Relaxed structures: amorphous La58Sr42 oxide

A learned potential made each cell by melting and quenching, and DFT then relaxed it at 0 K.

A cell of the glass, with its volume free (La26O58Sr19), relaxed in r2SCAN+rVV10:
103
Lattice="12.4111 0 0 0 12.4111 0 0 0 12.4111" pbc="T T T"
La 1.496 5.63 0.048
O 6.058 10.056 0.093
O 1.342 1.416 0.367
O 12.127 9.979 0.399
La 5.704 5.44 0.482
O 10.916 0.337 0.586
La 3.288 2.58 0.814
La 7.681 8.492 0.84
O 2.758 10.601 1.045
Sr 5.101 11.949 1.092
O 10.813 3.378 1.231
Sr 9.054 1.653 1.31
O 12.137 6.834 1.297
O 7.528 6.198 1.84
Sr 10.149 5.579 1.921
O 3.798 7.046 1.92
La 1.137 8.653 1.896
O 1.79 4.161 2.039
O 6.908 0.852 2.184
La 10.865 11.079 2.183
O 5.143 4.173 2.443
O 8.841 9.819 2.516
Sr 0.246 2.142 2.664
O 3.674 1.348 2.751
O 0.37 12.199 3.162
O 5.145 10.84 3.329
La 3.222 5.186 3.415
Sr 2.665 11.642 3.463
La 4.573 8.688 3.593
O 11.857 9.235 3.577
O 9.685 0.102 3.732
La 5.692 2.176 3.662
O 2.32 9.248 3.811
La 7.431 11.338 3.828
La 7.25 5.739 4.036
O 6.854 8.104 4.264
O 9.63 5.956 4.354
Sr 9.663 8.46 4.406
O 7.471 3.569 4.837
Sr 12.129 5.275 4.935
O 0.454 3.001 5.002
O 1.918 6.366 5.031
O 6.753 0.794 5.241
Sr 11.713 11.575 5.17
Sr 8.971 1.748 5.327
O 4.183 3.818 5.421
La 0.922 8.642 5.588
O 4.31 8.481 5.898
O 7.927 10.473 6.044
La 2.248 2.672 6.321
O 10.986 9.158 6.357
O 1.466 10.794 6.456
O 6.867 6.03 6.571
La 6.647 8.438 6.596
Sr 9.085 4.884 6.831
La 6.035 3.598 6.988
O 11.32 5.703 7.069
La 3.502 6.326 7.055
O 10.769 0.165 7.215
Sr 6.702 0.108 7.493
O 8.255 2.561 7.564
La 3.563 9.772 7.724
La 9.585 10.465 7.734
O 2.15 4.435 7.753
O 1.983 7.928 7.761
O 2.058 1.3 8.169
Sr 10.357 7.519 8.391
O 8.117 8.645 8.427
La 0.523 11.991 8.406
O 5.3 1.981 8.538
O 4.904 5.02 8.496
O 4.989 8.052 8.523
O 5.217 11.063 8.606
La 0.117 4.858 8.876
La 9.783 1.549 8.964
O 8.756 5.728 9.05
O 8.387 11.952 9.293
La 6.512 6.438 9.438
O 11.277 9.819 9.476
Sr 3.812 0.318 9.585
O 10.886 3.465 9.631
Sr 3.438 3.622 9.765
Sr 1.025 8.641 9.818
O 2.109 10.903 9.867
O 11.911 6.709 10.124
O 11.832 0.521 10.198
Sr 6.874 9.928 10.161
Sr 6.619 2.084 10.649
O 1.099 3.976 10.887
La 9.188 4.633 10.958
O 6.856 4.431 11.06
Sr 10.118 11.399 11.116
O 8.989 2.101 11.253
O 6.074 7.371 11.574
O 4.535 1.313 11.668
La 11.845 2.348 11.698
O 9.019 9.39 11.692
La 10.982 8.052 11.811
O 1.833 7.844 11.925
O 3.678 4.631 12.005
La 1.217 11.625 12.144
Sr 4.059 8.66 12.214
O 9.437 6.53 12.271

A cell of the glass, with its volume free (La26O58Sr19), relaxed in r2SCAN+rVV10:
103
Lattice="12.3057 0 0 0 12.3057 0 0 0 12.3057" pbc="T T T"
Sr 5.65 12.014 0.207
O 5.02 5.889 0.29
O 8.375 3.589 0.447
Sr 9.079 1.257 0.474
La 5.849 8.139 0.634
Sr 0.073 8.156 0.67
La 6.012 3.398 0.853
La 11.828 3.353 0.861
La 2.627 5.552 0.933
Sr 2.522 1.729 0.997
O 10.598 10.023 1.012
O 0.06 5.77 1.351
Sr 3.225 10.17 1.444
O 7.959 8.006 1.521
O 6.829 1.17 1.74
O 3.873 3.59 1.931
Sr 8.842 5.504 1.96
O 5.924 10.351 2.116
Sr 8.286 10.788 2.091
O 3.396 0.061 2.405
O 4.207 7.792 2.431
O 1.112 9.737 2.591
O 0.753 2.267 2.706
O 10.483 3.649 2.719
O 9.916 0.469 2.926
O 6.953 4.367 3.024
Sr 11.251 10.738 3.157
Sr 4.883 5.572 3.309
O 2.241 5.686 3.347
Sr 8.125 2.221 3.574
La 12.035 5.447 3.627
Sr 5.373 12.281 3.734
Sr 2.509 3.349 3.944
La 2.209 8.14 4.008
La 5.854 8.867 3.998
O 9.736 6.115 4.096
La 11.292 2.022 4.3
O 3.84 9.973 4.264
O 8.856 9.993 4.31
La 2.059 11.791 4.316
O 12.259 7.458 4.771
O 5.973 6.753 5.124
La 10.035 8.103 5.14
O 0.233 3.858 5.401
Sr 7.861 5.177 5.384
O 7.086 0.89 5.477
O 9.406 3.16 5.595
O 3.778 0.197 5.686
O 0.594 0.855 5.676
O 1.43 10.139 5.706
O 3.502 3.704 6.092
O 6.159 9.87 6.057
O 3.036 7.619 6.16
La 8.141 11.089 6.366
La 3.712 9.893 6.809
O 9.171 6.813 6.902
La 1.694 2.522 7.044
La 10.996 4.847 7.041
La 4.103 5.728 7.012
Sr 0.81 8.132 7.034
O 10.909 9.323 6.977
Sr 6.868 7.721 7.269
O 9.972 0.349 7.433
La 5.096 0.935 7.368
La 8.5 2.002 7.369
Sr 12.204 11.369 7.403
O 6.25 5.455 7.95
O 7.109 0.086 8.244
O 8.14 9.605 8.338
O 9.671 3.721 8.438
O 11.849 6.595 8.39
O 3.237 1.761 8.549
O 0.32 3.713 8.506
O 4.501 11.325 8.527
O 1.922 9.707 8.574
O 4.904 8.331 8.714
La 10.106 8.214 8.793
O 3.473 5.604 9.264
O 0.347 0.219 9.538
La 6.179 10.064 9.627
Sr 8.962 11.783 9.652
La 11.363 2.137 9.754
Sr 2.754 12.091 9.949
La 5.585 6.054 10.124
O 10.559 10.087 10.237
O 9.019 1.799 10.332
Sr 3.605 3.263 10.327
La 2.874 8.635 10.271
La 0.219 5.63 10.414
La 8.556 4.036 10.527
O 6.142 3.853 10.806
O 7.105 7.838 10.824
O 10.951 4.07 11.089
O 10.755 7.279 11.144
O 4.661 9.737 11.548
La 12.013 11.279 11.52
O 4.015 1.194 11.57
O 1.763 7.097 11.61
O 1.722 10.264 11.718
O 7.789 10.97 11.704
O 1.679 3.845 11.933
La 9.113 8.79 11.875
O 11.479 1.221 12.066

A cell of the glass, with its volume free (La26O57Sr18), relaxed in r2SCAN+rVV10:
101
Lattice="12.252 0 0 0 12.252 0 0 0 12.252" pbc="T T T"
Sr 7.535 1.451 0.062
La 4.882 4.03 0.302
La 8.581 4.767 0.325
O 0.194 12.138 0.263
La 5.231 10.603 0.399
La 2.119 1.188 0.749
Sr 3.165 7.376 0.895
O 0.203 2.626 1.044
O 7.451 9.8 1.04
O 9.654 11.973 1.283
O 3.513 11.751 1.47
O 6.383 0.126 1.553
O 9.63 2.773 1.581
O 6.748 3.472 1.64
O 1.119 5.755 1.625
Sr 11.903 10.17 1.644
O 3.334 2.919 1.776
O 10.883 7.909 1.991
Sr 8.475 7.946 2.136
O 1.68 8.934 2.104
O 4.447 5.815 2.178
Sr 11.365 4.553 2.441
O 8.754 5.501 2.608
La 11.081 1.077 2.783
La 7.912 11.387 2.888
Sr 4.888 1.306 2.984
Sr 2.626 4.755 3.347
La 8.161 3.226 3.415
Sr 2.466 10.746 3.441
La 6.128 5.584 3.653
Sr 0.482 7.517 3.651
O 0.035 11.541 3.824
O 9.076 1.053 4.093
O 11.904 2.756 4.093
O 9.146 9.745 4.119
O 6.971 7.548 4.27
O 3.239 0.601 4.541
O 6.256 2.561 4.643
O 6.236 11.62 4.811
O 11.263 5.517 4.946
La 9.472 6.869 4.928
O 1.972 6.371 5.09
Sr 1.135 1.254 5.382
O 8.455 4.748 5.405
O 4.878 5.374 5.472
La 10.668 10.748 5.537
O 2.905 9.93 5.677
Sr 7.17 9.475 5.838
La 10.449 3.363 5.908
Sr 3.777 7.555 5.938
La 7.471 1.021 6.026
O 11.492 8.565 6.109
La 4.233 11.751 6.326
Sr 4.569 3.106 6.393
O 11.285 0.86 6.456
O 8.589 7.723 6.86
Sr 0.516 6.137 7.03
O 8.723 11.28 6.969
Sr 6.871 5.937 7.132
O 2.683 1.74 7.335
Sr 1.234 9.51 7.328
O 5.452 10.124 7.534
O 8.749 2.355 7.629
O 5.802 1.07 7.684
O 11.673 3.912 7.681
O 2.558 7.608 8.096
La 10.111 0.55 8.394
O 5.198 4.229 8.376
La 9.993 8.643 8.411
O 11.417 10.626 8.429
O 5.461 7.251 8.737
La 1.159 2.572 8.778
Sr 7.057 11.308 8.959
O 8.2 5.469 9.132
O 2.372 10.844 9.125
La 7.089 3.291 9.342
La 3.641 5.753 9.265
O 11.17 6.932 9.33
La 4.2 9.295 9.302
O 1.494 4.721 9.433
La 10.342 4.807 9.476
Sr 4.196 1.057 9.659
O 8.19 9.293 9.844
O 11.836 1.171 9.879
La 0.451 11.166 10.342
O 8.876 0.049 10.55
O 5.229 11.278 10.511
La 6.939 7.309 10.565
O 2.346 2.206 10.912
O 9.041 3.086 10.86
O 5.766 2.325 10.992
O 6.584 5.229 11.491
O 3.271 5.537 11.548
O 4.787 8.494 11.49
O 11.352 9.536 11.466
La 9.116 10.348 11.731
O 11.147 4.895 11.779
La 10.748 1.689 11.911
La 1.297 4.366 11.901
O 8.983 7.127 12.051
La 11.292 7.262 12.07

A cell of the glass, with its volume free (La26O58Sr19), relaxed in r2SCAN+rVV10:
103
Lattice="12.4722 0 0 0 12.4722 0 0 0 12.4722" pbc="T T T"
O 4.997 4.849 0.092
Sr 12.43 7.319 0.125
Sr 0.183 3.005 0.24
Sr 9.625 4.653 0.157
O 2.428 7.746 0.372
La 9.215 10.019 0.382
La 6.67 6.605 0.479
O 4.502 1.206 0.728
La 9.351 1.044 0.768
O 3.819 10.719 0.867
O 11.352 9.329 1.006
La 6.236 3.038 1.056
O 1.136 0.805 1.193
O 7.786 11.654 1.241
O 8.368 8.162 1.452
O 10.664 2.843 1.688
O 1.993 4.215 1.697
O 7.651 4.887 1.705
O 11.056 6.029 1.827
La 5.587 11.966 1.899
Sr 0.288 11.004 2.036
O 4.958 7.306 2.17
O 10.697 12.103 2.341
Sr 2.908 2.063 2.457
La 3.427 9.005 2.471
O 7.761 1.857 2.943
O 4.951 3.127 3.006
La 10.228 7.67 3.007
Sr 4.123 5.292 3.176
Sr 11.858 1.508 3.289
Sr 9.118 3.953 3.404
Sr 0.305 5.065 3.364
Sr 6.829 8.226 3.41
O 5.242 10.081 3.358
O 1.546 9.597 3.769
Sr 8.892 12.217 3.862
O 4.962 0.292 4.098
O 1.582 1.616 4.421
O 8.168 10.058 4.436
O 8.708 6.733 4.589
O 2.253 5.814 4.707
O 11.785 7.058 4.702
La 6.074 2.386 4.832
O 11.42 3.627 4.801
O 5.243 4.788 5.345
La 6.073 10.975 5.389
O 10.828 0.56 5.504
La 1.291 7.97 5.485
La 3.125 0.312 5.6
O 8.173 3.667 5.807
O 6.218 8.264 5.77
O 7.342 0.484 6.014
La 0.324 2.373 6.299
Sr 10.7 5.512 6.307
La 7.112 5.752 6.265
La 8.524 8.726 6.299
La 3.343 5.073 6.614
La 9.256 1.813 6.706
O 4.354 1.856 6.658
La 11.915 11.184 6.695
O 4.233 10.951 6.898
O 1.278 0.177 7.105
O 3.029 7.301 7.054
O 10.032 10.057 7.327
O 0.654 9.25 7.366
O 1.707 3.638 7.565
O 9.088 6.853 7.665
La 5.023 8.582 7.736
O 11.159 2.772 7.988
O 12.377 6.155 8.05
O 5.966 6.474 8.125
O 7.222 9.786 8.137
Sr 5.901 0.8 8.314
Sr 11.059 8.151 8.633
La 2.397 11.164 8.717
O 8.751 1.006 8.843
O 11.583 11.575 8.937
Sr 3.29 2.545 9.055
La 1.76 7.313 9.084
La 8.998 11.098 9.154
O 5.829 2.984 9.283
O 3.33 9.094 9.322
La 0.186 4.283 9.484
O 3.789 0.236 9.66
Sr 7.769 7.578 9.712
O 2.923 5.25 9.829
La 11.291 1.227 9.905
Sr 8.188 3.23 9.99
Sr 5.413 5.204 10.068
O 0.138 8.207 10.41
O 1.16 2.052 10.546
O 9.459 9.284 10.532
O 10.795 3.214 10.925
O 1.874 10.917 11.036
O 7.836 5.57 11.059
O 5.652 7.867 11.134
Sr 12.023 10.396 11.053
O 10.158 12.123 11.438
O 0.539 5.191 11.579
La 3.783 9.173 11.558
La 2.714 0.378 11.897
O 8.053 2.542 12.188
La 2.772 5.426 12.322

A cell of the glass, with its volume free (La26O58Sr19), relaxed in r2SCAN+rVV10:
103
Lattice="12.4982 0 0 0 12.4982 0 0 0 12.4982" pbc="T T T"
Sr 1.709 10.353 0.419
Sr 11.853 3.538 0.547
O 11.755 9.834 0.514
O 1.568 4.685 0.556
O 7.65 9.09 0.708
O 5.103 2.931 0.866
O 11.257 5.88 0.913
O 4.699 6.32 1.048
La 9.828 8.571 1.24
O 7.76 0.987 1.422
O 4.779 12.464 1.437
La 0.843 6.787 1.453
O 8.517 6.394 1.827
Sr 6.873 11.073 1.759
Sr 3.473 4.578 2.21
O 1.628 12.011 2.169
La 6.423 7.31 2.318
O 5.022 9.298 2.315
La 5.904 1.785 2.718
O 11.015 3.134 2.747
O 1.452 9.012 2.691
Sr 9.776 0.811 2.771
O 9.674 10.612 2.828
La 12.282 10.63 2.96
La 10.159 5.465 3.094
La 3.802 11.142 3.197
O 10.98 7.791 3.299
O 1.788 6.08 3.414
La 1.457 1.383 3.581
Sr 3.4 7.861 3.612
O 3.323 2.798 3.822
O 5.066 6.115 3.929
O 11.843 0.306 4.044
O 5.693 12.263 4.036
O 6.196 2.865 4.828
O 7.62 8.223 4.785
La 9.623 9.28 4.831
O 2.62 12.44 4.905
O 9.036 0.979 4.973
O 9.183 4.502 5.033
La 0.137 7.542 5.026
La 11.135 3.076 5.148
O 12.008 5.204 5.188
O 3.557 9.615 5.205
Sr 1.916 4.598 5.303
O 12.259 10.031 5.263
O 0.822 2.502 5.635
La 5.13 4.771 5.74
Sr 7.271 11.881 5.746
Sr 4.437 1.261 5.803
La 10.962 12.445 6.217
La 8.042 2.73 6.309
Sr 8.48 6.43 6.338
Sr 5.642 8.807 6.25
La 1.888 10.759 6.3
O 10.63 7.641 6.428
O 1.553 6.668 6.671
O 9.358 10.818 6.656
O 3.612 3.346 7.047
O 10.343 2.107 7.24
O 6.909 4.661 7.221
O 6.592 1.239 7.343
O 4.784 6.778 7.26
O 6.017 10.782 7.504
O 0.446 12.413 7.518
La 1.623 2.066 7.757
Sr 12.072 5.625 7.774
O 3.368 0.515 8.205
Sr 9.959 9.137 8.371
O 2.543 9.829 8.374
La 2.806 7.443 8.454
O 7.997 7.464 8.551
La 5.103 2.336 8.92
O 0.381 3.619 8.933
Sr 7.693 12.132 8.939
La 6.236 6.073 9.019
La 4.503 11.004 9.215
O 0.712 6.699 9.524
La 1.05 11.627 9.649
Sr 10.887 2.219 9.687
O 11.885 10.014 9.798
O 8.746 10.36 10.024
O 5.274 8.974 10.086
O 3.887 6.082 10.2
O 6.573 3.61 10.313
O 5.712 0.529 10.457
O 9.068 0.786 10.476
Sr 1.868 4.685 10.599
O 3.624 2.914 10.666
O 12.249 0.533 10.788
La 7.522 8.664 10.824
La 12.176 8.121 10.992
O 2.916 11.521 11.162
O 6.795 6.388 11.344
Sr 10.458 11.424 11.32
O 9.891 7.846 11.419
La 7.853 2.055 11.742
O 9.813 3.366 11.704
La 5.115 4.666 11.813
Sr 4.135 7.946 11.902
La 3.983 0.955 12.042
Sr 9.058 5.642 11.997
O 1.739 8.071 12.167

A cell of the glass, with its volume free (La26O58Sr19), relaxed in r2SCAN+rVV10:
103
Lattice="12.3621 0 0 0 12.3621 0 0 0 12.3621" pbc="T T T"
O 0.562 6.545 0.02
Sr 1.817 4.582 0.282
Sr 7.912 0.438 0.428
La 8.714 3.81 0.575
Sr 11.022 11.516 0.561
O 3.195 1.734 0.809
La 10.826 6.775 0.819
La 1.419 8.702 0.843
O 4.22 5.226 0.889
La 7.927 9.492 0.892
O 2.93 10.509 1.034
O 6.135 1.685 1.414
O 11.676 9.396 1.414
La 4.638 12.266 1.356
O 0.014 0.874 1.615
La 6.032 6.475 1.737
O 10.409 4.703 1.835
O 9.098 11.141 2.024
O 5.867 10.067 2.079
O 9.115 1.959 2.261
O 7.464 4.867 2.452
O 8.247 7.899 2.535
Sr 11.513 2.81 2.753
Sr 1.156 11.692 2.999
Sr 2.885 2.102 3.207
O 11.041 7.084 3.231
Sr 6.805 2.743 3.361
La 3.908 9.555 3.357
O 4.824 7.315 3.522
O 1.663 9.199 3.508
La 10.634 9.277 3.562
O 3.684 12.032 3.622
O 1.42 3.869 3.69
La 9.379 0.244 3.842
La 9.315 5.831 3.788
O 11.451 11.401 4.068
O 4.612 3.369 4.273
La 3.353 5.485 4.279
Sr 7.028 8.979 4.393
O 1.405 0.972 5.016
O 8.755 10.588 5.065
O 7.793 1.535 5.23
O 10.593 4.498 5.346
O 10.894 1.5 5.638
O 1.642 6.393 5.639
O 8.488 7.252 5.589
O 3.73 9.76 5.713
La 0.64 3.149 5.818
La 1.468 8.746 5.902
O 11.447 9.057 5.918
La 3.126 12.145 5.985
O 4.595 5.48 6.249
La 11.656 11.714 6.307
La 9.278 2.958 6.46
La 5.039 3.052 6.537
Sr 11.624 6.333 6.645
Sr 7.153 12.071 6.672
O 2.775 3.124 6.885
Sr 6.714 6.239 6.974
La 9.197 9.084 6.979
O 6.761 9.609 7.018
O 4.939 0.683 7.111
O 1.343 10.997 7.053
O 7.199 3.963 7.402
Sr 2.664 5.592 7.635
O 0.362 4.471 7.844
La 4.656 8.851 7.813
O 2.391 8.058 8.109
O 10.003 11.108 8.092
O 9.762 2.737 8.686
O 7.406 0.571 8.987
O 5.75 7.024 9.038
O 11.464 7.446 8.96
O 8.624 8.574 9.19
Sr 2.263 2.933 9.314
O 4.506 10.374 9.419
Sr 1.618 10.846 9.471
La 4.856 0.406 9.589
La 7.388 3.03 9.603
La 9.907 0.549 9.72
Sr 7.27 10.529 9.736
O 5.021 2.744 9.774
O 2.621 0.593 9.854
Sr 11.299 4.258 9.877
La 1.195 7.208 10.056
O 2.698 5.197 10.18
La 10.67 9.417 10.211
La 8.063 6.827 10.603
O 11.857 11.941 10.551
La 4.631 6.136 10.883
O 0.564 9.205 11.004
O 0.629 3.169 11.131
O 8.76 2.077 11.32
O 9.062 11.124 11.27
O 6.811 4.724 11.425
O 9.706 5.362 11.42
O 3.123 7.802 11.526
O 5.87 11.731 11.689
Sr 4.614 9.582 11.779
Sr 1.221 1.032 11.892
O 9.435 8.217 11.894
O 6.412 7.842 12.074
Sr 4.983 3.118 12.319
